Relaxed structures from a DFT study of the reaction H* + H* → H2(g) (recombinative desorption) at the two atoms of one dimer (Ge-H and Ge-H) on H-covered Ge(001)-2×1

They can include metastable forms and reference structures, such as a clean host or a free molecule. Learned potentials proposed many of the starting structures, and made any amorphous part.

A slab (Ge112H48), relaxed in r2SCAN+rVV10 with the first 64 atoms held:
160
Lattice="16.001 0 0 0 16.001 0 0 0 27.5" pbc="T T F"
H 2 0.829 6
H 6 0.829 6
H 10.001 0.829 6
H 14.001 0.829 6
H 2 3.171 6
H 6 3.171 6
H 10.001 3.171 6
H 14.001 3.171 6
H 2 4.829 6
H 6 4.829 6
H 10.001 4.829 6
H 14.001 4.829 6
H 2 7.171 6
H 6 7.171 6
H 10.001 7.171 6
H 14.001 7.171 6
H 2 8.83 6
H 6 8.83 6
H 10.001 8.83 6
H 14.001 8.83 6
H 2 11.172 6
H 6 11.172 6
H 10.001 11.172 6
H 14.001 11.172 6
H 2 12.83 6
H 6 12.83 6
H 10.001 12.83 6
H 14.001 12.83 6
H 2 15.172 6
H 6 15.172 6
H 10.001 15.172 6
H 14.001 15.172 6
Ge 2 2 7
Ge 6 2 7
Ge 10.001 2 7
Ge 14.001 2 7
Ge 2 6 7
Ge 6 6 7
Ge 10.001 6 7
Ge 14.001 6 7
Ge 2 10.001 7
Ge 6 10.001 7
Ge 10.001 10.001 7
Ge 14.001 10.001 7
Ge 2 14.001 7
Ge 6 14.001 7
Ge 10.001 14.001 7
Ge 14.001 14.001 7
Ge 0 2 8.414
Ge 4 2 8.414
Ge 8.001 2 8.414
Ge 12.001 2 8.414
Ge 0 6 8.414
Ge 4 6 8.414
Ge 8.001 6 8.414
Ge 12.001 6 8.414
Ge 0 10.001 8.414
Ge 4 10.001 8.414
Ge 8.001 10.001 8.414
Ge 12.001 10.001 8.414
Ge 0 14.001 8.414
Ge 4 14.001 8.414
Ge 8.001 14.001 8.414
Ge 12.001 14.001 8.414
Ge 4.032 0 9.822
Ge 7.969 0 9.822
Ge 12.032 0 9.822
Ge 15.97 0 9.822
Ge 4.031 4 9.822
Ge 7.969 4 9.822
Ge 12.032 4 9.822
Ge 15.969 4 9.822
Ge 4.031 8 9.822
Ge 7.969 8.001 9.822
Ge 12.032 8 9.822
Ge 15.97 8.001 9.822
Ge 4.031 12.001 9.822
Ge 7.969 12.001 9.822
Ge 12.032 12.001 9.822
Ge 15.969 12.001 9.822
Ge 2 0 11.149
Ge 10 0 11.149
Ge 2 4 11.149
Ge 10 4 11.149
Ge 2 8 11.149
Ge 10 8.001 11.149
Ge 2 12.001 11.149
Ge 10 12.001 11.149
Ge 6 0 11.32
Ge 14.001 0 11.32
Ge 6 4 11.32
Ge 14.001 4 11.32
Ge 6 8.001 11.32
Ge 14.001 8 11.32
Ge 6 12.001 11.32
Ge 14.001 12.001 11.32
Ge 2 2 12.512
Ge 10 2 12.512
Ge 2 6 12.512
Ge 10 6 12.512
Ge 2 10.001 12.512
Ge 10 10.001 12.512
Ge 2 14.001 12.512
Ge 10 14.001 12.512
Ge 6 2 12.782
Ge 14.001 2 12.782
Ge 6 6 12.782
Ge 14 6 12.782
Ge 6 10.001 12.782
Ge 14.001 10.001 12.782
Ge 6 14.001 12.782
Ge 14 14.001 12.782
Ge 0.118 2 14.071
Ge 3.882 2 14.072
Ge 8.118 2.001 14.072
Ge 11.883 2 14.072
Ge 0.118 6 14.072
Ge 3.882 6 14.071
Ge 8.118 6.001 14.071
Ge 11.882 6 14.072
Ge 0.118 10.001 14.071
Ge 3.882 10 14.072
Ge 8.118 10.001 14.072
Ge 11.882 10.001 14.072
Ge 0.118 14.001 14.071
Ge 3.882 14 14.072
Ge 8.118 14.001 14.072
Ge 11.882 14.001 14.072
Ge 0.752 0 15.332
Ge 3.247 0 15.332
Ge 8.753 0 15.332
Ge 11.248 0 15.333
Ge 0.752 4 15.332
Ge 3.247 4 15.332
Ge 8.753 4.001 15.333
Ge 11.248 4 15.333
Ge 0.752 8 15.332
Ge 3.248 8 15.332
Ge 8.753 8.001 15.332
Ge 11.248 8.001 15.333
Ge 0.752 12.001 15.332
Ge 3.248 12 15.333
Ge 8.753 12.001 15.332
Ge 11.248 12.001 15.333
H 0.216 -0.001 16.774
H 3.783 0.001 16.775
H 8.217 0 16.775
H 11.784 0 16.775
H 0.216 4 16.774
H 3.783 4.001 16.775
H 8.218 4 16.775
H 11.784 4.001 16.775
H 0.216 8 16.774
H 3.783 8.001 16.775
H 8.217 8 16.775
H 11.783 8.001 16.775
H 0.216 12 16.774
H 3.783 12.001 16.775
H 8.217 12 16.775
H 11.784 12.001 16.775

A slab (Ge112H46), relaxed in r2SCAN+rVV10 with the first 64 atoms held:
158
Lattice="16.001 0 0 0 16.001 0 0 0 27.5" pbc="T T F"
H 2 0.829 6
H 6 0.829 6
H 10.001 0.829 6
H 14.001 0.829 6
H 2 3.171 6
H 6 3.171 6
H 10.001 3.171 6
H 14.001 3.171 6
H 2 4.829 6
H 6 4.829 6
H 10.001 4.829 6
H 14.001 4.829 6
H 2 7.171 6
H 6 7.171 6
H 10.001 7.171 6
H 14.001 7.171 6
H 2 8.83 6
H 6 8.83 6
H 10.001 8.83 6
H 14.001 8.83 6
H 2 11.172 6
H 6 11.172 6
H 10.001 11.172 6
H 14.001 11.172 6
H 2 12.83 6
H 6 12.83 6
H 10.001 12.83 6
H 14.001 12.83 6
H 2 15.172 6
H 6 15.172 6
H 10.001 15.172 6
H 14.001 15.172 6
Ge 2 2 7
Ge 6 2 7
Ge 10.001 2 7
Ge 14.001 2 7
Ge 2 6 7
Ge 6 6 7
Ge 10.001 6 7
Ge 14.001 6 7
Ge 2 10.001 7
Ge 6 10.001 7
Ge 10.001 10.001 7
Ge 14.001 10.001 7
Ge 2 14.001 7
Ge 6 14.001 7
Ge 10.001 14.001 7
Ge 14.001 14.001 7
Ge 0 2 8.414
Ge 4 2 8.414
Ge 8.001 2 8.414
Ge 12.001 2 8.414
Ge 0 6 8.414
Ge 4 6 8.414
Ge 8.001 6 8.414
Ge 12.001 6 8.414
Ge 0 10.001 8.414
Ge 4 10.001 8.414
Ge 8.001 10.001 8.414
Ge 12.001 10.001 8.414
Ge 0 14.001 8.414
Ge 4 14.001 8.414
Ge 8.001 14.001 8.414
Ge 12.001 14.001 8.414
Ge 4.033 0 9.823
Ge 7.972 0 9.823
Ge 12.036 0 9.821
Ge 15.972 0 9.82
Ge 4.027 4 9.821
Ge 7.967 4 9.821
Ge 12.031 4.002 9.825
Ge 15.964 4.002 9.824
Ge 4.03 8 9.821
Ge 7.974 8.001 9.821
Ge 12.044 8 9.823
Ge 15.968 8.001 9.822
Ge 4.027 12.001 9.821
Ge 7.967 12.001 9.821
Ge 12.031 11.998 9.826
Ge 15.964 12 9.824
Ge 2.002 0 11.149
Ge 10.004 0 11.146
Ge 1.997 4 11.148
Ge 1.999 8.001 11.148
Ge 10.008 8 11.146
Ge 1.997 12.001 11.148
Ge 9.994 3.997 11.151
Ge 9.994 12.003 11.151
Ge 6.004 0 11.321
Ge 14.006 0 11.317
Ge 5.998 3.993 11.315
Ge 13.998 4.008 11.33
Ge 6.004 8 11.313
Ge 14.009 8 11.33
Ge 5.997 12.008 11.315
Ge 13.998 11.993 11.329
Ge 2.001 2 12.511
Ge 10.007 1.997 12.512
Ge 1.999 6 12.51
Ge 10.044 6.007 12.52
Ge 1.999 10.001 12.51
Ge 10.044 9.993 12.521
Ge 2.001 14.001 12.511
Ge 10.007 14.004 12.512
Ge 6.003 2 12.786
Ge 14.004 1.999 12.778
Ge 5.989 6 12.769
Ge 13.987 6.005 12.801
Ge 5.989 10.001 12.769
Ge 13.988 9.996 12.801
Ge 6.003 14.001 12.786
Ge 14.004 14.002 12.778
Ge 0.12 2.001 14.071
Ge 3.883 1.999 14.071
Ge 8.126 1.997 14.07
Ge 11.891 2.005 14.07
Ge 0.117 6.002 14.069
Ge 3.88 5.999 14.071
Ge 8.098 5.961 14.076
Ge 11.888 6.095 14.132
Ge 11.889 9.906 14.133
Ge 0.118 9.999 14.069
Ge 3.88 10.002 14.072
Ge 8.098 10.04 14.077
Ge 0.119 14 14.071
Ge 3.883 14.001 14.071
Ge 8.126 14.004 14.07
Ge 11.891 13.996 14.069
Ge 9.098 8.001 14.959
Ge 0.753 0 15.331
Ge 3.248 0 15.332
Ge 8.764 0 15.335
Ge 11.26 0 15.33
Ge 0.753 4.003 15.331
Ge 3.248 3.998 15.332
Ge 8.801 3.983 15.335
Ge 11.294 4.026 15.316
Ge 0.756 8.001 15.331
Ge 3.251 8.001 15.331
Ge 0.753 11.998 15.331
Ge 3.248 12.003 15.333
Ge 8.801 12.019 15.336
Ge 11.295 11.975 15.316
Ge 11.476 8.001 15.733
H 0.219 -0.001 16.774
H 3.785 0.001 16.774
H 8.226 0 16.776
H 11.792 0.001 16.773
H 0.22 4 16.774
H 3.786 4.002 16.774
H 8.237 4.006 16.766
H 11.79 3.986 16.773
H 0.225 8 16.775
H 3.792 8.001 16.772
H 0.22 12 16.774
H 3.786 12.001 16.774
H 8.237 11.994 16.766
H 11.791 12.017 16.773

A slab (Ge112H46), relaxed in r2SCAN+rVV10 with the first 64 atoms held:
158
Lattice="16.001 0 0 0 16.001 0 0 0 27.5" pbc="T T F"
H 2 0.829 6
H 6 0.829 6
H 10.001 0.829 6
H 14.001 0.829 6
H 2 3.171 6
H 6 3.171 6
H 10.001 3.171 6
H 14.001 3.171 6
H 2 4.829 6
H 6 4.829 6
H 10.001 4.829 6
H 14.001 4.829 6
H 2 7.171 6
H 6 7.171 6
H 10.001 7.171 6
H 14.001 7.171 6
H 2 8.83 6
H 6 8.83 6
H 10.001 8.83 6
H 14.001 8.83 6
H 2 11.172 6
H 6 11.172 6
H 10.001 11.172 6
H 14.001 11.172 6
H 2 12.83 6
H 6 12.83 6
H 10.001 12.83 6
H 14.001 12.83 6
H 2 15.172 6
H 6 15.172 6
H 10.001 15.172 6
H 14.001 15.172 6
Ge 2 2 7
Ge 6 2 7
Ge 10.001 2 7
Ge 14.001 2 7
Ge 2 6 7
Ge 6 6 7
Ge 10.001 6 7
Ge 14.001 6 7
Ge 2 10.001 7
Ge 6 10.001 7
Ge 10.001 10.001 7
Ge 14.001 10.001 7
Ge 2 14.001 7
Ge 6 14.001 7
Ge 10.001 14.001 7
Ge 14.001 14.001 7
Ge 0 2 8.414
Ge 4 2 8.414
Ge 8.001 2 8.414
Ge 12.001 2 8.414
Ge 0 6 8.414
Ge 4 6 8.414
Ge 8.001 6 8.414
Ge 12.001 6 8.414
Ge 0 10.001 8.414
Ge 4 10.001 8.414
Ge 8.001 10.001 8.414
Ge 12.001 10.001 8.414
Ge 0 14.001 8.414
Ge 4 14.001 8.414
Ge 8.001 14.001 8.414
Ge 12.001 14.001 8.414
Ge 4.029 0 9.82
Ge 7.965 0 9.822
Ge 12.03 0 9.823
Ge 15.968 0 9.823
Ge 4.037 4.001 9.824
Ge 7.97 4.003 9.826
Ge 12.035 4 9.821
Ge 15.974 4 9.821
Ge 4.033 8 9.822
Ge 7.957 8.001 9.823
Ge 12.027 8 9.821
Ge 15.971 8.001 9.821
Ge 4.037 11.999 9.824
Ge 7.97 11.999 9.825
Ge 12.035 12.001 9.821
Ge 15.974 12.001 9.821
Ge 1.999 0 11.149
Ge 9.997 0 11.146
Ge 2.003 4 11.148
Ge 2.001 8 11.148
Ge 9.993 8.001 11.145
Ge 2.003 12.001 11.148
Ge 10.007 3.997 11.151
Ge 10.007 12.004 11.151
Ge 5.995 0 11.317
Ge 13.998 0 11.321
Ge 6.003 4.008 11.33
Ge 14.004 3.993 11.316
Ge 5.992 8.001 11.33
Ge 13.997 8.001 11.313
Ge 6.003 11.993 11.33
Ge 14.004 12.008 11.316
Ge 1.999 2 12.511
Ge 9.994 1.997 12.512
Ge 2.001 6 12.51
Ge 9.957 6.008 12.52
Ge 2.001 10.001 12.51
Ge 9.957 9.994 12.519
Ge 1.999 14.001 12.511
Ge 9.994 14.004 12.512
Ge 5.997 1.999 12.778
Ge 13.998 1.999 12.786
Ge 6.013 6.006 12.801
Ge 14.012 6 12.769
Ge 6.014 9.995 12.802
Ge 14.012 10.001 12.77
Ge 5.997 14.002 12.779
Ge 13.998 14.001 12.786
Ge 0.117 2 14.071
Ge 3.881 2.001 14.071
Ge 8.11 2.005 14.07
Ge 11.876 1.997 14.07
Ge 0.12 5.999 14.072
Ge 3.883 6.002 14.069
Ge 11.903 5.961 14.075
Ge 8.113 6.095 14.132
Ge 8.114 9.906 14.132
Ge 0.121 10.002 14.072
Ge 3.883 9.999 14.069
Ge 11.902 10.039 14.074
Ge 0.118 14.001 14.071
Ge 3.881 14 14.071
Ge 8.11 13.996 14.07
Ge 11.876 14.004 14.07
Ge 10.901 8 14.959
Ge 0.752 0 15.332
Ge 3.247 0 15.331
Ge 8.741 0 15.33
Ge 11.237 0 15.335
Ge 0.753 3.998 15.333
Ge 3.247 4.002 15.331
Ge 8.707 4.026 15.316
Ge 11.2 3.983 15.335
Ge 0.75 8.001 15.332
Ge 3.244 8 15.331
Ge 0.753 12.003 15.333
Ge 3.247 11.998 15.33
Ge 8.707 11.974 15.316
Ge 11.2 12.018 15.335
Ge 8.521 8.001 15.734
H 0.216 -0.001 16.774
H 3.781 0.001 16.774
H 8.209 -0.001 16.773
H 11.774 0 16.777
H 0.215 4 16.774
H 3.78 4.001 16.774
H 8.211 3.985 16.773
H 11.764 4.008 16.766
H 0.209 8 16.772
H 3.775 8.001 16.775
H 0.215 11.999 16.774
H 3.779 12.001 16.774
H 8.211 12.014 16.773
H 11.765 11.993 16.765
